Relaxed point defects in CdZn2Sn3N6 (Pna21)

Each is one defect in a periodic cell, named by the atoms that it adds and removes. Nearby atoms may have rearranged, and its site needn't be the most stable one. Unless it was free, the lattice is the bulk crystal's, which may come from another functional.

One N vacancy (Cd8N47Sn24Zn16, charge -1), relaxed in r2SCAN+rVV10:
95
Lattice="0 6.8504 -5.5429 0 6.8504 5.5429 17.7362 0 0" pbc="T T T"
N 12.34 4.391 -3.472
N 3.492 5.89 -3.516
N 9.37 6.059 -3.478
N 0.338 7.7 -3.48
N 6.393 7.714 -3.462
N 12.403 7.683 -3.453
N 15.343 9.359 -3.45
N 6.418 4.314 -3.282
N 15.276 5.954 -3.298
Sn 14.27 4.24 -2.775
Sn 2.453 4.277 -2.77
Sn 8.405 4.347 -2.776
Sn 17.258 5.947 -2.773
Sn 5.397 6.027 -2.764
Sn 11.326 6.058 -2.786
Cd 2.471 7.718 -2.76
Zn 8.35 7.732 -2.779
Zn 14.346 7.698 -2.772
Zn 5.464 9.422 -2.771
Zn 17.247 9.421 -2.763
Cd 11.438 9.639 -2.807
N 14.246 0.962 -0.744
N 5.384 2.48 -0.743
N 17.242 2.587 -0.715
N 14.202 4.153 -0.698
N 2.488 4.277 -0.689
N 8.567 4.324 -0.716
N 11.348 5.998 -0.686
N 17.422 5.956 -0.711
N 5.325 6.119 -0.705
N 8.37 7.71 -0.719
N 14.256 7.782 -0.735
N 5.381 9.325 -0.744
N 17.247 9.43 -0.697
N 14.198 11.001 -0.723
N 2.488 11.124 -0.687
N 8.555 11.18 -0.711
N 17.433 12.809 -0.704
N 11.342 12.867 -0.666
N 2.462 0.876 -0.515
N 11.324 2.562 -0.496
N 2.457 7.721 -0.505
N 11.351 9.413 -0.522
Zn 12.267 4.271 -0.255
Sn 12.347 0.831 0.01
Sn 0.478 0.88 0.002
Sn 6.41 0.861 0
Sn 3.479 2.591 0.007
Sn 9.334 2.559 0.021
Sn 15.296 2.552 0.027
Zn 0.536 4.25 -0.001
Cd 6.414 4.307 0.004
Zn 3.408 5.99 0.001
Zn 9.375 6.045 0.015
Cd 15.285 5.967 0.044
Sn 0.473 7.722 0.011
Sn 6.417 7.713 0.003
Sn 12.349 7.684 0.024
Sn 3.478 9.438 0.01
Sn 9.358 9.413 -0.019
Sn 15.278 9.42 -0.013
Zn 0.535 11.1 0.003
Cd 6.409 11.153 0.002
Zn 12.298 11.162 0.026
Zn 3.405 12.841 -0.002
Cd 15.268 12.81 -0.032
Zn 9.403 12.889 -0.01
N 3.484 5.896 2.028
N 9.185 9.434 2.045
N 9.23 2.596 2.084
N 3.551 2.68 2.066
N 0.511 4.24 2.064
N 9.263 6.104 2.054
N 12.364 7.475 2.08
N 0.29 7.696 2.068
N 6.357 7.728 2.081
N 15.226 9.388 2.08
N 3.538 9.532 2.069
N 0.493 11.085 2.068
N 6.398 4.303 2.26
N 15.246 5.905 2.291
Sn 14.147 4.152 2.704
Sn 11.263 5.802 2.75
Sn 2.464 4.275 2.774
Sn 8.387 4.363 2.767
Sn 17.231 5.92 2.781
Sn 5.39 6.028 2.775
Cd 2.443 7.717 2.773
Zn 8.314 7.742 2.77
Zn 14.296 7.652 2.767
Cd 11.325 9.341 2.754
Zn 5.455 9.434 2.77
Zn 17.19 9.416 2.764
N 5.322 6.117 4.837
N 8.367 7.709 4.84

One Cd vacancy (Cd7N48Sn24Zn16, charge -1, atomic moments summing to 0.7 μB), loosely relaxed in r2SCAN+rVV10:
95
Lattice="0 6.8504 -5.5429 0 6.8504 5.5429 17.7362 0 0" pbc="T T T"
N 12.342 4.378 -3.511
N 3.498 5.881 -3.531
N 9.355 6.008 -3.496
N 12.414 7.58 -3.47
N 0.307 7.732 -3.473
N 6.375 7.666 -3.47
N 15.245 9.429 -3.455
N 6.412 4.287 -3.371
N 15.28 5.973 -3.274
Sn 2.466 4.27 -2.781
Sn 14.243 4.265 -2.758
Sn 11.299 5.994 -2.766
Sn 17.264 5.961 -2.76
Cd 2.481 7.709 -2.782
Zn 8.33 7.68 -2.795
Zn 14.325 7.71 -2.766
Zn 5.475 9.387 -2.792
Cd 11.309 9.398 -2.775
Zn 17.2 9.443 -2.766
Sn 8.357 4.313 -2.725
Sn 5.404 5.962 -2.738
N 5.392 2.449 -0.8
N 5.404 9.279 -0.756
N 8.589 11.16 -0.763
N 14.256 0.954 -0.735
N 17.231 2.6 -0.699
N 14.184 4.17 -0.698
N 2.471 4.277 -0.7
N 8.627 4.331 -0.723
N 11.372 6.007 -0.689
N 17.424 5.977 -0.699
N 5.27 6.096 -0.711
N 8.38 7.679 -0.729
N 14.257 7.813 -0.736
N 17.234 9.455 -0.699
N 14.187 11.026 -0.698
N 2.494 11.124 -0.689
N 17.442 12.834 -0.7
N 2.478 0.91 -0.496
N 11.32 2.536 -0.502
N 2.451 7.73 -0.524
N 11.323 9.401 -0.515
Cd 6.424 11.154 -0.075
Sn 12.343 0.834 0.012
Sn 0.497 0.908 0.011
Sn 6.424 0.88 -0.007
Sn 3.538 2.64 0.001
Sn 9.307 2.565 -0.022
Sn 15.274 2.578 0.006
Zn 0.54 4.262 0.001
Zn 12.254 4.278 -0.005
Zn 3.412 5.982 -0.012
Zn 9.388 6.011 -0.017
Cd 15.274 5.981 0.013
Sn 6.422 7.622 -0.027
Sn 0.479 7.749 0.007
Sn 12.344 7.692 0.009
Sn 3.503 9.431 -0.007
Sn 9.33 9.393 -0.009
Sn 15.277 9.434 0.008
Zn 0.546 11.115 0.001
Zn 12.261 11.136 0.002
Cd 15.288 12.833 0.012
Zn 3.432 12.854 -0.017
Zn 9.393 12.864 -0.014
N 9.176 2.539 2.042
N 12.347 4.381 2.029
N 3.452 5.901 2.02
N 9.371 6.034 2.048
N 9.161 9.407 2.047
N 3.547 2.681 2.062
N 0.495 4.253 2.072
N 12.417 7.599 2.07
N 0.305 7.735 2.067
N 6.388 7.701 2.053
N 15.246 9.433 2.088
N 3.552 9.528 2.052
N 0.498 11.104 2.068
N 15.281 5.975 2.271
N 6.378 4.269 2.359
Sn 8.383 4.318 2.71
Sn 5.382 6.017 2.714
Sn 2.46 4.269 2.773
Sn 14.248 4.264 2.784
Sn 11.318 6.005 2.77
Sn 17.265 5.963 2.783
Cd 2.467 7.734 2.794
Zn 8.329 7.692 2.755
Zn 14.327 7.715 2.777
Zn 5.488 9.431 2.762
Cd 11.295 9.405 2.785
Zn 17.2 9.446 2.777
N 11.362 5.999 4.848
N 5.323 6.141 4.787
N 8.376 7.675 4.821

One Zn vacancy (Cd8N48Sn24Zn15, charge -1, atomic moments summing to 0.7 μB), loosely relaxed in r2SCAN+rVV10:
95
Lattice="0 6.8504 -5.5429 0 6.8504 5.5429 17.7362 0 0" pbc="T T T"
N 12.348 4.375 -3.518
N 3.478 5.888 -3.539
N 9.368 6.021 -3.466
N 12.41 7.586 -3.472
N 0.303 7.698 -3.504
N 6.39 7.689 -3.456
N 9.172 9.398 -3.469
N 6.407 4.307 -3.272
N 15.293 5.955 -3.316
Sn 8.386 4.321 -2.754
Sn 14.266 4.254 -2.781
Sn 5.366 6.016 -2.756
Sn 11.327 5.992 -2.765
Cd 2.449 7.718 -2.799
Zn 8.332 7.684 -2.759
Zn 14.344 7.68 -2.784
Zn 5.473 9.411 -2.78
Cd 11.328 9.399 -2.763
Zn 17.175 9.376 -2.786
Sn 2.449 4.279 -2.726
Sn 17.272 5.934 -2.723
N 14.212 0.94 -0.751
N 17.14 2.46 -0.802
N 14.244 7.794 -0.758
N 5.409 2.446 -0.738
N 14.17 4.149 -0.722
N 2.64 4.32 -0.708
N 8.555 4.306 -0.695
N 11.349 5.997 -0.686
N 17.366 6.049 -0.703
N 5.345 6.131 -0.7
N 8.385 7.683 -0.695
N 5.398 9.331 -0.75
N 17.241 9.484 -0.727
N 14.184 11.018 -0.716
N 2.503 11.142 -0.714
N 8.558 11.154 -0.7
N 11.339 12.839 -0.69
N 2.457 0.889 -0.523
N 11.311 2.541 -0.501
N 2.472 7.754 -0.542
N 11.325 9.398 -0.507
Sn 6.413 0.836 0.008
Sn 12.332 0.822 0.011
Sn 0.463 0.926 -0.02
Sn 9.333 2.533 0.014
Sn 3.477 2.617 -0.023
Sn 15.282 2.556 -0.024
Cd 6.383 4.297 -0.004
Zn 12.273 4.277 -0.009
Cd 15.294 5.947 -0.007
Zn 3.392 6.008 -0.02
Zn 9.405 6.016 0.01
Sn 0.481 7.743 -0.047
Sn 6.424 7.714 0
Sn 12.354 7.682 0.003
Sn 9.348 9.39 0.016
Sn 15.278 9.417 -0.029
Sn 3.488 9.456 0
Zn 0.543 11.126 -0.001
Zn 12.277 11.134 -0.005
Cd 6.405 11.153 0.019
Cd 15.301 12.835 -0.025
Zn 3.395 12.862 -0.011
Zn 9.403 12.863 0.011
N 3.568 2.674 2.048
N 12.346 4.377 2.022
N 3.491 5.925 2.018
N 0.325 7.754 2.015
N 15.241 9.417 2.046
N 15.23 2.56 2.064
N 9.366 6.023 2.074
N 12.406 7.592 2.063
N 6.392 7.712 2.081
N 9.175 9.402 2.076
N 3.552 9.549 2.05
N 0.509 11.102 2.051
N 0.468 4.216 2.322
N 6.411 4.307 2.257
N 15.257 5.977 2.256
Sn 14.256 4.249 2.77
Sn 2.526 4.282 2.752
Sn 8.389 4.319 2.783
Sn 5.396 6.029 2.773
Sn 11.327 5.998 2.773
Sn 17.231 6.041 2.758
Zn 8.333 7.689 2.785
Zn 14.33 7.721 2.768
Cd 2.453 7.753 2.768
Zn 5.45 9.421 2.782
Cd 11.331 9.402 2.787
Zn 17.205 9.453 2.764
N 17.453 5.963 4.807
N 5.323 6.101 4.831
N 8.376 7.668 4.849

One Sn vacancy (Cd8N48Sn23Zn16, charge -4), relaxed in r2SCAN+rVV10:
95
Lattice="0 6.8504 -5.5429 0 6.8504 5.5429 17.7362 0 0" pbc="T T T"
N 12.362 4.359 -3.491
N 3.449 5.872 -3.541
N 9.399 6.003 -3.513
N 12.424 7.59 -3.468
N 0.29 7.734 -3.454
N 6.41 4.308 -3.37
N 15.241 9.433 -3.428
N 15.277 5.975 -3.245
Sn 8.357 4.326 -2.795
Sn 5.391 6.015 -2.807
Sn 11.319 5.992 -2.777
Cd 2.507 7.726 -2.786
N 6.424 7.744 -2.757
Zn 8.369 7.677 -2.834
Cd 11.29 9.415 -2.793
Zn 5.477 9.478 -2.774
Sn 2.472 4.26 -2.737
Sn 14.25 4.259 -2.732
Sn 17.271 5.958 -2.741
Zn 14.315 7.714 -2.745
Zn 17.21 9.449 -2.745
N 5.396 2.438 -0.889
N 8.601 11.138 -0.774
N 14.237 0.967 -0.712
N 17.203 2.6 -0.68
N 2.427 4.223 -0.67
N 14.198 4.185 -0.673
N 8.577 4.295 -0.746
N 5.248 5.984 -0.719
N 11.392 5.996 -0.702
N 17.414 5.984 -0.679
N 8.488 7.655 -0.713
N 14.244 7.807 -0.712
N 17.225 9.438 -0.679
N 5.372 9.455 -0.706
N 14.219 11.014 -0.673
N 2.409 11.102 -0.711
N 11.444 12.806 -0.668
N 17.397 12.838 -0.675
N 2.424 0.874 -0.492
N 11.337 2.596 -0.465
N 2.466 7.726 -0.53
N 11.347 9.406 -0.524
Sn 6.389 7.68 -0.337
Sn 9.251 2.449 -0.072
Sn 3.614 2.536 -0.053
Cd 6.418 11.367 -0.072
Sn 0.481 0.91 0.028
Sn 12.301 0.855 0.009
Sn 15.261 2.58 0.032
Cd 6.371 4.163 -0.028
Zn 0.543 4.255 0.022
Zn 12.256 4.297 0.032
Zn 3.404 5.938 -0.009
Zn 9.398 5.986 -0.021
Cd 15.282 5.991 0.042
Sn 0.512 7.747 0.019
Sn 12.321 7.69 0.023
Sn 9.332 9.384 -0.016
Sn 15.284 9.414 0.032
Sn 3.492 9.47 0
Zn 0.533 11.116 0.018
Zn 12.289 11.111 0.021
Zn 3.427 12.83 -0.046
Cd 15.26 12.847 0.04
Zn 9.362 12.873 -0.042
N 6.392 7.714 1.845
N 9.196 2.546 2.006
N 3.551 2.678 2.029
N 3.466 5.907 1.996
N 9.39 5.978 2.007
N 9.191 9.436 2.026
N 3.492 9.518 2.047
N 0.491 4.252 2.088
N 12.359 4.408 2.059
N 12.401 7.595 2.085
N 0.292 7.732 2.078
N 15.241 9.421 2.113
N 0.48 11.102 2.086
N 6.402 4.357 2.216
N 15.282 5.981 2.299
Sn 8.367 4.303 2.714
Zn 8.248 7.698 2.719
Zn 5.502 9.367 2.708
Sn 2.505 4.28 2.755
Sn 14.244 4.273 2.812
Sn 11.275 6.012 2.81
Sn 17.277 5.957 2.804
Sn 5.421 6.129 2.788
Cd 2.49 7.705 2.805
Zn 14.302 7.709 2.803
Cd 11.265 9.396 2.829
Zn 17.204 9.442 2.796
N 8.688 7.597 4.617
N 5.201 6.136 4.773

One Sn vacancy (Cd8N48Sn23Zn16, charge -3, atomic moments summing to 0.7 μB), loosely relaxed in r2SCAN+rVV10:
95
Lattice="0 6.8504 -5.5429 0 6.8504 5.5429 17.7362 0 0" pbc="T T T"
N 12.361 4.36 -3.496
N 3.458 5.876 -3.533
N 9.394 6.002 -3.506
N 12.423 7.59 -3.472
N 0.297 7.733 -3.453
N 6.408 4.306 -3.353
N 15.244 9.433 -3.434
N 15.276 5.975 -3.252
Sn 8.37 4.323 -2.785
Sn 5.392 6.011 -2.782
Sn 11.323 5.993 -2.778
Cd 2.498 7.726 -2.777
Zn 8.373 7.677 -2.823
Cd 11.293 9.412 -2.795
Zn 5.476 9.478 -2.766
Sn 2.462 4.263 -2.744
Sn 14.25 4.258 -2.737
Sn 17.263 5.959 -2.745
N 6.416 7.743 -2.748
Zn 14.315 7.715 -2.749
Zn 17.204 9.447 -2.748
N 5.355 2.42 -0.91
N 8.592 11.142 -0.76
N 14.242 0.966 -0.718
N 17.208 2.603 -0.684
N 2.443 4.23 -0.672
N 14.199 4.185 -0.679
N 8.565 4.283 -0.732
N 5.27 5.963 -0.695
N 11.391 5.995 -0.703
N 17.426 5.981 -0.685
N 8.491 7.654 -0.706
N 14.252 7.807 -0.717
N 17.235 9.44 -0.682
N 5.382 9.479 -0.698
N 14.22 11.013 -0.68
N 2.433 11.113 -0.707
N 11.437 12.808 -0.672
N 17.4 12.829 -0.681
N 2.403 0.874 -0.499
N 11.337 2.591 -0.468
N 2.471 7.729 -0.521
N 11.347 9.406 -0.526
Sn 6.405 7.69 -0.343
Sn 9.262 2.435 -0.069
Cd 6.435 11.382 -0.057
Sn 0.455 0.904 0.028
Sn 12.307 0.852 0.006
Sn 3.557 2.532 -0.039
Sn 15.259 2.582 0.027
Cd 6.386 4.135 -0.01
Zn 0.54 4.256 0.019
Zn 12.259 4.294 0.027
Zn 3.411 5.949 -0.002
Zn 9.404 5.98 -0.018
Cd 15.282 5.99 0.035
Sn 0.507 7.746 0.017
Sn 12.328 7.689 0.018
Sn 9.34 9.386 -0.011
Sn 15.285 9.417 0.027
Sn 3.497 9.467 0.007
Zn 0.535 11.116 0.015
Zn 12.289 11.113 0.017
Zn 3.392 12.848 -0.029
Cd 15.257 12.844 0.034
Zn 9.372 12.879 -0.038
N 6.403 7.727 1.837
N 9.187 2.543 2.01
N 3.554 2.678 2.033
N 3.472 5.904 2.01
N 9.389 5.982 2.012
N 9.192 9.434 2.031
N 0.493 4.252 2.086
N 12.358 4.404 2.054
N 12.404 7.595 2.079
N 0.294 7.731 2.074
N 15.245 9.422 2.107
N 3.498 9.52 2.056
N 0.484 11.103 2.084
N 6.402 4.359 2.24
N 15.279 5.979 2.29
Sn 8.384 4.304 2.727
Sn 5.431 6.142 2.73
Zn 8.267 7.699 2.725
Zn 5.506 9.365 2.674
Sn 2.492 4.275 2.754
Sn 14.244 4.27 2.806
Sn 11.285 6.012 2.806
Sn 17.267 5.957 2.8
Cd 2.474 7.708 2.798
Zn 14.305 7.711 2.797
Cd 11.277 9.396 2.825
Zn 17.2 9.441 2.793
N 8.64 7.592 4.637
N 5.176 6.156 4.749

One interstitial N atom (Cd8N49Sn24Zn16, charge +1), loosely relaxed in r2SCAN+rVV10:
97
Lattice="0 6.8504 -5.5429 0 6.8504 5.5429 17.7362 0 0" pbc="T T T"
N 0.226 7.392 -3.554
N 12.288 4.365 -3.531
N 3.511 5.861 -3.537
N 9.358 6.023 -3.496
N 12.432 7.586 -3.479
N 6.373 7.689 -3.473
N 6.436 4.258 -3.318
N 15.221 5.93 -3.304
Sn 14.163 4.233 -2.758
Sn 2.478 4.261 -2.762
Sn 8.413 4.302 -2.786
Sn 5.445 5.963 -2.789
Sn 11.309 6.009 -2.781
Zn 8.33 7.681 -2.786
Zn 14.341 7.717 -2.773
Zn 5.509 9.433 -2.791
Cd 11.313 9.388 -2.779
Sn 17.13 5.629 -2.694
Cd 2.873 7.729 -2.636
N 0.607 8.186 -2.642
Zn 17.112 9.826 -2.641
N 5.403 2.46 -0.757
N 14.239 7.814 -0.754
N 5.381 9.305 -0.766
N 14.252 0.959 -0.731
N 17.227 2.623 -0.73
N 14.169 4.169 -0.7
N 2.485 4.281 -0.687
N 8.569 4.294 -0.728
N 17.38 5.924 -0.697
N 11.349 5.994 -0.703
N 5.327 6.085 -0.733
N 8.365 7.665 -0.727
N 17.16 9.548 -0.654
N 14.15 11.034 -0.705
N 2.476 11.117 -0.693
N 8.571 11.148 -0.728
N 2.467 0.878 -0.53
N 11.322 2.541 -0.517
N 2.506 7.719 -0.452
N 11.316 9.394 -0.527
Sn 0.462 7.769 -0.209
Sn 0.477 0.909 -0.141
Sn 6.418 0.836 -0.009
Sn 12.34 0.83 0.007
Sn 9.337 2.521 -0.01
Sn 3.503 2.595 -0.025
Sn 15.267 2.584 -0.002
Zn 0.55 4.265 0.015
Cd 6.432 4.287 -0.004
Zn 12.248 4.282 -0.004
Zn 3.441 5.97 0.027
Zn 9.398 6.009 -0.019
Cd 15.222 5.992 0.025
Sn 6.412 7.684 -0.02
Sn 12.328 7.682 -0.005
Sn 9.334 9.372 -0.016
Sn 15.209 9.441 0.029
Sn 3.504 9.464 0.036
Cd 6.43 11.131 -0.032
Zn 12.235 11.141 -0.017
Zn 0.541 11.151 -0.016
Zn 3.41 12.834 -0.023
Cd 15.277 12.824 -0.023
Zn 9.399 12.863 -0.017
N 0.302 7.754 1.912
N 9.169 2.535 2.047
N 3.58 2.728 2.026
N 0.513 4.356 2.043
N 12.335 4.37 2.018
N 3.492 5.889 2.043
N 9.366 6.02 2.044
N 9.167 9.378 2.041
N 0.537 10.995 2.034
N 15.293 2.593 2.088
N 12.405 7.586 2.054
N 6.382 7.685 2.059
N 15.214 9.427 2.104
N 3.57 9.526 2.087
N 6.425 4.305 2.247
N 15.248 5.982 2.269
Sn 17.243 6.048 2.702
Cd 2.427 7.716 2.696
Zn 17.184 9.369 2.705
Sn 2.458 4.277 2.773
Sn 8.408 4.313 2.758
Sn 14.224 4.265 2.784
Sn 5.399 6.01 2.778
Sn 11.313 5.997 2.762
Zn 8.331 7.678 2.755
Zn 14.287 7.712 2.787
Zn 5.49 9.39 2.764
Cd 11.292 9.377 2.773
N 11.346 6.006 4.839
N 17.421 5.991 4.773
N 5.32 6.095 4.836
N 8.367 7.666 4.817

One interstitial N atom (Cd8N49Sn24Zn16, charge +3), loosely relaxed in r2SCAN+rVV10:
97
Lattice="0 6.8504 -5.5429 0 6.8504 5.5429 17.7362 0 0" pbc="T T T"
N 13.406 7.732 -3.987
N 12.102 7.549 -3.907
N 12.433 4.481 -3.534
N 3.477 5.879 -3.543
N 9.365 6.005 -3.547
N 6.393 7.689 -3.522
N 6.373 4.293 -3.358
N 0.322 7.721 -3.428
N 15.438 9.544 -3.282
N 15.403 5.929 -3.168
Sn 8.329 4.307 -2.851
Sn 2.519 4.237 -2.774
Sn 5.381 6.018 -2.815
Cd 2.508 7.711 -2.754
Zn 8.31 7.685 -2.848
Zn 5.468 9.391 -2.815
Cd 11.236 9.442 -2.76
Sn 14.308 4.257 -2.703
Sn 11.237 5.923 -2.73
Sn 17.402 5.914 -2.69
Zn 17.389 9.477 -2.664
Zn 14.817 7.747 -2.534
N 5.394 2.452 -0.795
N 8.512 4.344 -0.8
N 5.304 6.105 -0.762
N 8.359 7.668 -0.797
N 5.384 9.298 -0.797
N 8.532 11.132 -0.786
N 17.253 2.555 -0.659
N 11.211 2.684 -0.714
N 14.219 4.061 -0.655
N 2.501 4.25 -0.698
N 11.39 6.007 -0.672
N 2.504 11.116 -0.696
N 17.426 12.827 -0.657
N 17.452 5.957 -0.63
N 14.305 7.812 -0.625
N 17.286 9.451 -0.626
N 14.199 11.061 -0.625
Sn 11.939 0.837 -0.533
N 2.483 0.855 -0.517
N 2.466 7.711 -0.513
N 11.325 9.396 -0.527
Sn 6.399 0.829 -0.053
Sn 9.236 2.58 -0.082
Cd 6.355 4.3 -0.054
Zn 9.327 6.027 -0.079
Sn 6.396 7.683 -0.052
Sn 9.288 9.367 -0.074
Cd 6.367 11.129 -0.059
Zn 9.316 12.824 -0.067
Sn 3.504 2.571 -0.004
Zn 12.312 4.242 -0.034
Zn 0.609 4.266 0.047
Cd 15.332 5.923 0.043
Zn 3.409 5.975 -0.025
Sn 12.357 7.708 0.002
Sn 3.495 9.424 -0.011
Sn 15.347 9.479 0.047
Zn 0.601 11.116 0.039
Zn 12.276 11.15 -0.015
Zn 3.428 12.821 -0.019
Sn 0.539 0.869 0.065
Sn 0.52 7.732 0.067
Cd 15.383 12.773 0.127
Sn 15.417 2.655 0.213
N 13.887 1.007 0.316
N 9.182 2.547 1.982
N 3.562 2.662 2.048
N 12.417 4.278 1.979
N 3.491 5.894 1.993
N 9.32 5.998 1.958
N 6.401 7.689 2.025
N 9.142 9.396 1.978
N 3.572 9.497 2.041
N 0.553 4.269 2.095
N 12.401 7.573 2.13
N 0.312 7.726 2.114
N 15.264 9.417 2.136
N 0.545 11.058 2.096
N 6.379 4.283 2.191
N 15.3 5.984 2.344
Zn 14.383 7.68 2.416
Cd 11.268 9.51 2.545
Sn 11.266 5.871 2.567
Sn 8.334 4.305 2.707
Sn 5.391 6.018 2.725
Zn 8.321 7.681 2.71
Zn 5.473 9.391 2.726
Sn 2.522 4.271 2.772
Sn 17.318 5.952 2.823
Cd 2.493 7.708 2.783
Zn 17.258 9.429 2.823
Sn 14.276 4.283 2.868
N 11.253 5.842 4.651
N 5.322 6.095 4.78
N 8.377 7.667 4.774

One interstitial N atom (Cd8N49Sn24Zn16, charge -1), loosely relaxed in r2SCAN+rVV10:
97
Lattice="0 6.8504 -5.5429 0 6.8504 5.5429 17.7362 0 0" pbc="T T T"
N 3.516 5.877 -3.554
N 0.427 7.269 -3.615
N 12.285 4.365 -3.51
N 9.359 6.025 -3.475
N 12.425 7.59 -3.463
N 6.384 7.685 -3.461
N 9.172 9.389 -3.474
N 6.433 4.273 -3.297
N 15.212 5.927 -3.305
Sn 2.457 4.285 -2.787
Sn 8.404 4.308 -2.766
Sn 17.179 5.71 -2.774
Sn 5.413 5.977 -2.777
Sn 11.313 6.01 -2.763
Zn 8.328 7.68 -2.768
Zn 14.357 7.713 -2.767
Zn 5.494 9.425 -2.786
Cd 11.324 9.397 -2.758
Sn 14.178 4.24 -2.737
Cd 2.774 7.746 -2.664
Zn 17.111 9.745 -2.656
N 0.613 8.266 -2.62
N 5.407 2.457 -0.758
N 5.396 9.314 -0.755
N 14.257 0.953 -0.727
N 17.246 2.587 -0.74
N 14.166 4.157 -0.678
N 2.491 4.278 -0.711
N 8.569 4.295 -0.707
N 17.381 5.915 -0.748
N 11.347 5.995 -0.684
N 5.33 6.077 -0.718
N 8.36 7.666 -0.707
N 14.241 7.827 -0.741
N 14.132 11.045 -0.699
N 2.484 11.112 -0.708
N 8.573 11.151 -0.707
N 2.469 0.88 -0.618
N 17.12 9.632 -0.61
N 11.321 2.538 -0.497
N 11.313 9.393 -0.506
N 2.534 7.705 -0.406
Sn 0.457 7.812 -0.372
Sn 0.493 0.866 -0.068
Sn 3.482 2.579 -0.052
Sn 6.407 0.836 0.001
Sn 12.359 0.831 0.02
Sn 9.337 2.52 0.01
Sn 15.3 2.573 0
Zn 0.541 4.261 -0.025
Cd 6.416 4.279 0.012
Zn 12.257 4.279 0.016
Zn 3.415 5.958 0.035
Zn 9.399 6.011 0.002
Cd 15.262 5.991 -0.003
Sn 6.397 7.681 -0.007
Sn 12.34 7.681 0.007
Sn 9.333 9.37 0.004
Sn 3.493 9.452 0.032
Cd 6.419 11.138 -0.007
Zn 12.24 11.146 0.002
Zn 0.536 11.166 -0.011
Cd 15.319 12.823 -0.025
Zn 3.386 12.852 -0.043
Zn 9.401 12.867 0.004
Sn 15.217 9.463 0.053
N 0.272 7.754 1.81
N 3.618 2.734 1.992
N 0.495 4.353 2.004
N 12.336 4.376 2.037
N 0.524 10.966 2.037
N 15.262 2.591 2.084
N 3.471 5.865 2.056
N 9.367 6.022 2.064
N 12.398 7.591 2.067
N 6.378 7.677 2.073
N 9.161 9.381 2.061
N 15.189 9.421 2.128
N 3.576 9.55 2.085
N 15.247 5.983 2.248
N 6.428 4.308 2.262
Sn 17.263 6.053 2.649
Cd 2.378 7.726 2.622
Sn 2.423 4.228 2.75
Zn 17.193 9.347 2.695
Sn 8.401 4.318 2.777
Sn 14.245 4.269 2.787
Sn 5.367 6.002 2.781
Sn 11.318 5.999 2.78
Zn 8.323 7.675 2.77
Zn 14.302 7.699 2.79
Zn 5.479 9.393 2.764
Cd 11.296 9.381 2.792
N 17.434 5.99 4.716
N 5.322 6.094 4.84
N 8.365 7.668 4.835
N 11.341 6.014 4.859

One interstitial N atom (Cd8N49Sn24Zn16, charge -3), loosely relaxed in r2SCAN+rVV10:
97
Lattice="0 6.8504 -5.5429 0 6.8504 5.5429 17.7362 0 0" pbc="T T T"
N 10.421 7.468 -4.555
N 12.307 4.509 -3.618
N 3.496 5.872 -3.47
N 0.335 7.734 -3.451
N 6.346 7.687 -3.445
N 12.736 7.656 -3.417
N 15.352 5.995 -3.323
N 9.106 9.457 -3.327
N 6.348 4.195 -3.228
N 9.127 5.791 -3.247
Sn 11.198 6.214 -2.991
Cd 11.364 9.38 -2.868
Sn 14.185 4.362 -2.829
Sn 17.288 5.946 -2.758
Zn 8.363 7.625 -2.771
Zn 14.518 7.769 -2.758
Zn 17.223 9.463 -2.766
Sn 2.47 4.257 -2.735
Sn 5.433 5.965 -2.741
Cd 2.482 7.703 -2.737
Zn 5.488 9.404 -2.736
Sn 8.334 4.095 -2.587
N 14.216 1.009 -0.784
N 14.228 4.243 -0.775
N 11.33 6.071 -0.843
N 14.235 11.024 -0.753
N 5.326 2.456 -0.704
N 17.232 2.613 -0.696
N 11.377 2.662 -0.691
N 2.475 4.272 -0.655
N 17.455 5.977 -0.697
N 5.328 6.075 -0.68
N 8.353 7.665 -0.689
N 14.342 7.837 -0.739
N 5.392 9.315 -0.707
N 17.271 9.456 -0.696
N 2.48 11.116 -0.656
N 8.567 11.215 -0.665
N 17.415 12.823 -0.687
N 11.324 9.425 -0.586
N 2.426 0.867 -0.47
N 8.553 4.117 -0.536
N 2.469 7.717 -0.482
Zn 12.249 4.354 -0.179
Zn 9.407 5.932 -0.087
Sn 12.362 7.707 -0.14
Zn 12.276 11.153 -0.092
Sn 6.391 0.841 0.012
Sn 0.437 0.901 0.028
Sn 12.24 0.861 0.024
Sn 15.228 2.611 -0.041
Zn 0.526 4.263 0.025
Zn 3.424 5.979 0.027
Cd 15.285 6.001 0.021
Sn 0.483 7.748 0.021
Sn 6.423 7.677 0.021
Sn 3.494 9.434 0.032
Sn 9.345 9.396 -0.041
Sn 15.301 9.468 0.014
Zn 0.534 11.12 0.023
Zn 3.388 12.833 0.048
Cd 15.196 12.896 -0.027
Sn 3.453 2.581 0.053
Cd 6.43 4.25 0.076
Cd 6.457 11.151 0.067
Zn 9.424 12.894 0.062
Sn 9.475 2.314 0.157
N 12.381 4.376 1.854
N 12.433 7.643 1.917
N 15.34 2.666 2.038
N 9.377 6.028 1.994
N 9.15 9.31 2.012
N 3.54 2.682 2.111
N 0.51 4.28 2.087
N 3.461 5.896 2.059
N 0.283 7.737 2.079
N 6.333 7.676 2.093
N 3.503 9.495 2.089
N 15.243 9.507 2.085
N 0.527 11.093 2.083
N 6.382 4.314 2.329
N 15.264 6.013 2.268
Sn 11.376 6.017 2.622
Sn 14.224 4.276 2.732
Zn 8.335 7.64 2.748
Zn 14.274 7.773 2.745
Cd 11.327 9.47 2.663
Sn 2.454 4.277 2.809
Sn 8.398 4.386 2.809
Sn 5.367 6.01 2.829
Sn 17.228 5.966 2.796
Cd 2.421 7.705 2.817
Zn 5.41 9.354 2.813
Zn 17.174 9.458 2.786
N 11.552 5.931 4.614
N 8.251 7.674 4.754
N 5.275 6.083 4.887
